Relaxed point defects in BaK12Y13SbS25 (R3)

Each is one defect in a periodic cell, named by the atoms that it adds and removes. Nearby atoms may have rearranged, and its site needn't be the most stable one. Unless it was free, the lattice is the bulk crystal's, which may come from another functional.

One S vacancy (Ba2K24S49Sb2Y26), relaxed in r2SCAN:
103
Lattice="7.3342 12.7033 0 7.3342 -12.7033 0 0 16.9377 -14.6856" pbc="T T T"
Ba 7.332 4.236 -14.672
K 2.886 19.903 -14.683
K 9.139 10.956 -14.59
K 4.925 12.014 -14.591
K 7.948 15.134 -14.591
S 7.894 6.524 -12.59
S 1.703 15.311 -12.584
S 12.409 16.284 -12.566
S 6.773 10.409 -12.466
S 2.794 11.385 -12.465
S 9.599 13.347 -12.463
S 5.65 14.329 -12.468
S 8.469 17.294 -12.467
S 4.587 18.244 -12.512
S 11.25 20.244 -12.505
S 7.323 21.168 -12.479
S 6.188 25.037 -12.499
S 10.745 9.428 -12.445
Y 9.648 4.89 -11.071
Y 6.768 1.928 -11.005
Y 5.619 5.897 -11.019
Y 8.46 8.777 -11.03
Y 4.528 9.778 -11.003
Y 11.274 11.732 -10.998
Y 7.34 12.694 -11.024
Y 3.391 13.68 -11.01
Y 10.158 15.635 -11.006
Y 6.213 16.593 -11.009
Y 9.035 19.547 -11.02
Y 5.074 20.505 -11.032
Y 7.889 23.459 -11.019
S 1.15 12.987 -9.552
S 3.991 15.948 -9.565
S 10.675 17.922 -9.554
S 6.214 8.192 -9.548
S 2.235 9.108 -9.472
S 12.985 10.078 -9.471
S 9.026 11.046 -9.533
S 5.078 12.062 -9.534
S 11.819 13.991 -9.547
S 7.913 14.974 -9.534
S 6.759 18.91 -9.473
Sb 7.383 4.276 -9.277
K 6.203 -0.201 -7.357
K 11.714 5.477 -7.376
K 4.059 7.436 -7.36
K 6.777 10.446 -7.35
K 9.575 13.348 -7.351
K 5.657 14.322 -7.353
K 9.138 2.493 -7.253
K 4.946 3.558 -7.259
Ba 14.656 8.462 -7.325
K 10.66 9.492 -7.33
K 2.883 11.431 -7.342
K 8.461 17.193 -7.346
K 7.923 6.68 -7.224
S 7.899 -1.947 -5.232
S 1.698 6.835 -5.231
S 12.399 7.814 -5.227
S 4.57 9.777 -5.164
S 11.252 11.772 -5.163
S 6.181 16.566 -5.171
S 10.746 0.964 -5.128
S 6.767 1.956 -5.128
S 2.801 2.918 -5.13
S 9.592 4.886 -5.127
S 5.644 5.872 -5.125
S 8.462 8.829 -5.119
S 7.336 12.705 -5.145
Y 6.759 -6.552 -3.671
Y 9.629 -3.572 -3.671
Y 5.616 -2.578 -3.668
Y 8.464 0.327 -3.668
Y 4.528 1.313 -3.664
Y 11.271 3.266 -3.667
Y 7.335 4.236 -3.681
Y 3.386 5.212 -3.667
Y 10.154 7.167 -3.66
Y 6.204 8.132 -3.658
Y 9.038 11.082 -3.677
Y 5.076 12.043 -3.682
Y 7.892 14.994 -3.686
S 10.187 -1.261 -2.212
S 6.207 -0.276 -2.212
S 9.021 2.6 -2.193
S 5.077 3.595 -2.191
S 1.149 4.514 -2.213
S 11.806 5.512 -2.209
S 7.906 6.512 -2.188
S 3.991 7.469 -2.207
S 10.67 9.454 -2.208
S 2.239 0.644 -2.133
S 12.996 1.621 -2.138
S 6.768 10.447 -2.132
Sb 7.336 -4.236 -1.925
K 6.198 -8.668 -0.022
K 11.74 -3 -0.013
K 4.071 -1.039 -0.02
K 10.665 1.017 0
K 6.783 1.975 -0.01
K 9.569 4.88 -0.004
K 5.656 5.852 -0.001
K 8.459 8.725 0.001
